Relaxed structures from a DFT study of these cases:
- (cyclopentadienyl)tris(dimethylamido)hafnium adsorbed on a full inhibitor layer of butylamine (bound by BuNH2 → C4H10N* + ½ H2; 6.1 per nm²) on bare W(110)
- the reaction HfCp(NMe2)3 → C11H22HfN3* + H* (by C-H scission; HfCp(NMe2)3 = (cyclopentadienyl)tris(dimethylamido)hafnium) at a full inhibitor layer of butylamine (bound by BuNH2 → C4H10N* + ½ H2; 6.1 per nm²) on bare W(110)
- the reaction HfCp(NMe2)3 → Hf(C5H5)(NMe2)2* + NMe2* (HfCp(NMe2)3 = (cyclopentadienyl)tris(dimethylamido)hafnium) at a full inhibitor layer of butylamine (bound by BuNH2 → C4H10N* + ½ H2; 6.1 per nm²) on bare W(110)
- the reaction [C4H9N]H* + HfCp(NMe2)3 → [C4H9N]Hf(C5H5)(NMe2)2* + HNMe2 (HfCp(NMe2)3 = (cyclopentadienyl)tris(dimethylamido)hafnium) at a full inhibitor layer of butylamine (bound by BuNH2 → C4H10N* + ½ H2; 6.1 per nm²) on bare W(110)
- (cyclopentadienyl)tris(dimethylamido)hafnium adsorbed on a full inhibitor layer of butylamine (bound by BuNH2 → C4H10N* + ½ H2; 6.1 per nm²), less one molecule per cell, on bare W(110)
- the reaction HfCp(NMe2)3 → C11H22HfN3* + H* (by C-H scission; HfCp(NMe2)3 = (cyclopentadienyl)tris(dimethylamido)hafnium) at a full inhibitor layer of butylamine (bound by BuNH2 → C4H10N* + ½ H2; 6.1 per nm²), less one molecule per cell, on bare W(110)
- the reaction HfCp(NMe2)3 → Hf(C5H5)(NMe2)2* + NMe2* (HfCp(NMe2)3 = (cyclopentadienyl)tris(dimethylamido)hafnium) at a full inhibitor layer of butylamine (bound by BuNH2 → C4H10N* + ½ H2; 6.1 per nm²), less one molecule per cell, on bare W(110)
- the reaction [C4H10N]* + HfCp(NMe2)3 → NMe2* + [C4H10N]Hf(C5H5)(NMe2)2 (HfCp(NMe2)3 = (cyclopentadienyl)tris(dimethylamido)hafnium) at a full inhibitor layer of butylamine (bound by BuNH2 → C4H10N* + ½ H2; 6.1 per nm²), less one molecule per cell, on bare W(110)

They can include metastable forms and reference structures, such as a clean host or a free molecule. Learned potentials proposed many of the starting structures, and made any amorphous part.

A slab (C43H103HfN11W84), relaxed in r2SCAN+rVV10 with the first 42 atoms held:
242
Lattice="12.9382 0 0 -5.9863 11.47 0 0 0 32.5" pbc="T T F"
W 3.862 0.273 6
W 11.586 0.819 6
W 6.373 1.365 6
W 1.159 1.912 6
W 8.883 2.458 6
W 3.669 3.004 6
W -1.545 3.55 6
W 6.179 4.096 6
W 0.965 4.643 6
W 8.69 5.189 6
W 3.476 5.735 6
W -1.738 6.281 6
W 5.986 6.827 6
W 0.772 7.374 6
W 8.497 7.92 6
W 3.283 8.466 6
W -1.931 9.012 6
W 5.793 9.558 6
W 0.579 10.104 6
W -4.635 10.651 6
W 3.09 11.197 6
W 0 0 8.235
W 7.724 0.546 8.235
W 2.51 1.092 8.235
W 10.235 1.639 8.235
W 5.021 2.185 8.235
W -0.193 2.731 8.235
W 7.531 3.277 8.235
W 2.317 3.823 8.235
W 10.042 4.37 8.235
W 4.828 4.916 8.235
W -0.386 5.462 8.235
W 7.338 6.008 8.235
W 2.124 6.554 8.235
W -3.09 7.101 8.235
W 4.635 7.647 8.235
W -0.579 8.193 8.235
W 7.145 8.739 8.235
W 1.931 9.285 8.235
W -3.283 9.832 8.235
W 4.441 10.378 8.235
W -0.772 10.924 8.235
W 0.768 7.368 10.446
W 3.855 0.258 10.46
W 11.587 0.822 10.475
W 6.372 1.369 10.473
W 1.167 1.924 10.46
W 8.885 2.461 10.488
W 3.684 3.026 10.465
W -1.55 3.539 10.462
W 6.185 4.112 10.482
W 0.975 4.639 10.479
W 8.689 5.19 10.481
W 3.481 5.74 10.497
W -1.743 6.273 10.482
W 5.989 6.836 10.503
W 8.494 7.913 10.491
W 3.284 8.467 10.475
W -1.938 9.008 10.491
W 5.788 9.539 10.456
W 0.567 10.103 10.467
W -4.645 10.634 10.469
W 3.097 11.208 10.459
W -0.359 5.436 12.544
W 1.884 9.284 12.534
W 0.031 0.029 12.557
W 2.543 1.057 12.56
W 5.024 2.228 12.584
W 7.633 0.561 12.671
W 10.285 1.598 12.67
W -0.148 2.694 12.716
W 7.592 3.232 12.662
W 2.351 3.857 12.711
W 10.068 4.324 12.688
W 4.866 4.859 12.699
W 7.338 6.072 12.688
W 2.118 6.529 12.691
W -3.071 7.013 12.671
W 4.584 7.765 12.683
W -0.583 8.202 12.683
W 7.119 8.731 12.718
W -3.318 9.889 12.69
W 4.399 10.403 12.679
W -0.81 10.89 12.709
N 6.403 0.047 14.423
N 10.137 0.243 14.398
N 1.136 3.174 14.408
N 8.916 3.618 14.424
N 6.153 5.37 14.405
N 3.267 7.198 14.38
N -1.721 7.495 14.4
N -4.534 9.237 14.4
H 9.2 0.022 14.729
H 6.459 4.457 14.742
H 1.466 2.292 14.798
H 9.154 2.693 14.782
H 3.567 6.336 14.831
H -1.444 6.582 14.758
H -4.226 8.348 14.791
H 5.392 1.824 14.934
H 0.69 10.671 14.921
H 2.346 8.991 14.98
H 0.362 4.959 15.17
H 8.674 5.528 15.244
H -5.347 11.011 15.154
H 11.897 0.877 15.32
H 5.527 7.155 15.311
H -2.221 9.332 15.282
C 6.008 1.048 15.427
C 2.858 8.124 15.443
C -4.796 10.138 15.527
C 11.014 0.287 15.579
C 0.833 4.041 15.553
C 9.053 4.551 15.562
C 5.957 6.195 15.608
C -1.702 8.411 15.557
H 6.889 1.582 15.816
H 10.124 4.702 15.778
H -0.666 8.711 15.775
H 5.357 10.74 15.814
H 3.746 8.547 15.94
H -3.849 10.541 15.92
H 3.602 2.655 16.046
H 1.766 4.358 16.041
H 6.933 6.436 16.05
H 1.005 7.187 15.98
H -1.041 3.163 16.095
H -1.586 11.321 16.173
H 4.107 5.276 16.261
H 6.396 9.144 16.292
H 9.947 1.868 16.543
C 1.944 7.47 16.473
C 5.228 0.442 16.583
C -0.073 3.364 16.57
H -3.317 7.443 16.594
H 2.422 11.336 16.55
H 7.305 3.924 16.656
C 5.101 5.508 16.666
C 7.376 9.473 16.66
C 10.315 0.87 16.794
H 0.351 2.385 16.838
C 8.37 4.091 16.842
H 2.404 6.534 16.809
C -2.298 7.787 16.805
H 2.625 1.457 16.899
H 5.529 4.528 16.909
C 3.433 2.187 17.021
H 7.898 8.561 16.974
H 8.769 3.121 17.149
H -1.731 6.88 17.054
H -0.101 11.215 17.119
C 3.202 11.457 17.313
H 1.127 9.249 17.373
C 4.687 1.498 17.547
H 3.614 10.456 17.475
H 6.813 11.358 17.525
H 11.047 1.01 17.596
H -0.673 5.173 17.55
H 5.47 2.245 17.74
H 3.086 2.964 17.708
H 8.108 6.038 17.722
H 4.51 7.289 17.72
C 1.675 8.351 17.687
C -0.254 4.2 17.829
H -2.908 9.606 17.767
C 4.978 6.324 17.944
C 7.236 10.403 17.855
C 8.563 5.078 17.986
C -2.291 8.731 18
H 9.632 5.281 18.105
H 2.629 8.709 18.09
H -1.275 9.113 18.149
H -4.705 10.645 18.231
H 0.731 4.416 18.262
H 5.979 6.561 18.321
H 8.019 1.433 18.44
H -0.021 7.213 18.424
H 4.468 1.042 18.519
H 10.797 3.348 18.474
C 8.55 0.491 18.599
H 3.173 5.367 18.673
H 5.381 9.612 18.655
C 0.914 7.635 18.794
C -1.144 3.541 18.874
C 4.183 5.602 19.022
C 6.399 9.832 18.989
H 1.841 11.242 18.992
H -0.732 2.579 19.191
H 6.918 4.366 19.203
H 1.505 6.811 19.2
H -3.833 7.764 19.182
C 7.985 4.581 19.302
H 4.652 4.654 19.299
C -2.788 8.07 19.278
H 9.307 0.661 19.371
H 1.562 1.844 19.434
H 6.83 8.897 19.36
H -2.203 7.174 19.507
H 8.477 3.66 19.625
H 0.673 8.311 19.619
H -2.943 11.107 19.727
H -1.256 4.17 19.762
H 6.342 10.527 19.83
H 4.091 6.207 19.926
H 6.164 2.202 20.025
H 8.103 5.32 20.098
H -2.717 8.742 20.134
H -0.296 11.236 20.156
C 1.52 1.164 20.273
C -3.686 11.466 20.423
H 1.268 3.849 20.653
H 2.251 5.275 20.986
C 5.92 2.28 21.094
C -0.46 11.405 21.234
H 5.505 3.275 21.271
C 0.689 1.284 21.416
C 1.776 4.399 21.444
N 4.986 1.251 21.501
H -0.017 2.078 21.609
H 6.869 2.202 21.647
H -1.127 10.618 21.597
C -4.022 10.871 21.661
H 0.511 11.264 21.731
N 2.751 3.573 22.122
H 1.011 4.781 22.14
H -3.595 9.97 22.077
Hf 3.103 1.562 22.224
C 0.965 0.198 22.273
H 4.096 5.164 22.506
C 3.532 4.388 23.044
H 0.508 0.01 23.233
H 4.246 3.777 23.601
H 2.887 4.899 23.776
H 5.328 0.439 24.169
N 3.399 1.25 24.223
H 1.507 2.057 24.662
C 4.526 0.631 24.883
C 2.339 1.551 25.161
H -1.733 11.146 25.359
H 1.939 0.646 25.647
H 4.929 1.278 25.677
H 2.691 2.219 25.962
